Relaxed structures from a DFT study of gaseous TaCl2(NH2); name: amidodichlorotantalum

They can include metastable forms and fragments. An ion may have rearranged or come apart. Learned potentials proposed many of the starting structures.

The neutral form of TaCl2(NH2) (2 Cl, 2 H, 1 N and 1 Ta atoms, singlet), relaxed in ωB97X-D3(BJ):
6
pbc="F F F"
Ta -0.003 -0.236 -0.798
Cl 0.624 -2.393 -1.199
Cl -0.631 1.361 -2.301
N 0.002 0.314 1.067
H 0.796 0.727 1.54
H -0.789 0.226 1.692

The cation of TaCl2(NH2) (2 Cl, 2 H, 1 N and 1 Ta atoms, charge +1, doublet), relaxed in ωB97X-D3(BJ):
6
pbc="F F F"
Ta 0.002 -0.223 -0.782
Cl 0.112 -2.399 -1.2
Cl -0.097 1.402 -2.288
N -0.005 0.299 1.047
H -0.052 1.26 1.383
H 0.04 -0.338 1.84

The anion of TaCl2(NH2) (2 Cl, 2 H, 1 N and 1 Ta atoms, charge -1, doublet), relaxed in ωB97X-D3(BJ):
6
pbc="F F F"
Ta 0.011 -0.324 -0.864
Cl 0.705 -2.572 -0.844
Cl -0.671 1.374 -2.342
N -0.011 0.373 0.992
H 0.779 0.82 1.445
H -0.812 0.329 1.613
